Relaxed structures: Fm-3m LaS(100) on P4/mmm CoPt(001)

2 cells of LaS(100) on 5 of CoPt(001), with [010] along [120]; the film is strained by +1.9% and +1.9% in the plane and −0.6% along its normal. The learned potential PET-MAD placed the film on the substrate, for up to three pairs of terminations. DFT then relaxed up to 6 Å on each side of the interface, with the rest of the substrate held and the rest of the film rigid, and the same atoms of each slab alone.

The interface (20 Co, 8 La, 20 Pt and 8 S atoms), relaxed in r2SCAN+rVV10:
56
Lattice="2.6719 5.3438 0 -5.3438 2.6719 0 0 0 38.4" pbc="T T F"
Pt -1.336 1.336 7.244
Pt -4.008 4.008 7.244
Pt -1.336 4.008 7.244
Pt 1.336 4.008 7.244
Pt -1.336 6.68 7.244
Co 0 0 9.1
Co -2.672 2.672 9.1
Co 0 2.672 9.1
Co -2.672 5.344 9.1
Co 0 5.344 9.1
Pt -1.336 1.336 10.956
Pt -4.008 4.008 10.956
Pt -1.336 4.008 10.956
Pt 1.336 4.008 10.956
Pt -1.336 6.68 10.956
Co 0 0 12.811
Co -2.672 2.672 12.811
Co 0 2.672 12.811
Co -2.672 5.344 12.811
Co 0 5.344 12.811
Pt -1.336 1.336 14.667
Pt -4.008 4.008 14.667
Pt -1.336 4.008 14.667
Pt 1.336 4.008 14.667
Pt -1.336 6.68 14.667
Co -0.026 0.02 16.521
Co -0.02 2.646 16.521
Co -2.646 2.651 16.521
Co -2.672 5.344 16.502
Co 0.02 5.37 16.521
Pt -4.026 4.006 18.332
Pt -1.335 3.989 18.332
Pt 1.335 4.026 18.332
Pt -1.317 6.681 18.332
Pt -1.336 1.336 18.496
Co -2.671 5.343 20.016
Co -5.284 2.643 20.225
Co -2.731 2.7 20.224
Co 0.029 2.731 20.224
Co -0.027 5.284 20.224
La -2.672 5.344 22.257
La -1.336 1.336 22.478
S -4.008 2.672 22.451
S 0 4.008 22.451
S -2.672 5.344 25.311
S -1.336 1.336 25.379
La -4.008 2.672 25.414
La 0 4.008 25.414
La -1.335 1.336 28.298
S -4.01 2.674 28.286
S -0.002 4.01 28.286
La -2.671 5.344 28.298
La -4.01 2.671 31.069
La -0.002 4.007 31.069
S -1.336 1.336 31.31
S -2.672 5.344 31.31

The strained slab of Fm-3m LaS(100) alone (8 La and 8 S atoms), relaxed in r2SCAN+rVV10:
16
Lattice="2.6719 5.3438 0 -5.3438 2.6719 0 0 0 22.4" pbc="T T F"
S -4.009 2.675 6.731
S -0.001 4.011 6.731
La -1.338 1.338 6.97
La -2.674 5.346 6.97
La -4.008 2.674 9.748
La 0 4.01 9.748
S -1.339 1.34 9.753
S -2.675 5.348 9.753
S -4.01 2.674 12.646
S -0.002 4.01 12.646
La -1.335 1.337 12.658
La -2.671 5.345 12.658
La -4.01 2.672 15.429
La -0.002 4.008 15.429
S -1.336 1.337 15.669
S -2.672 5.345 15.669
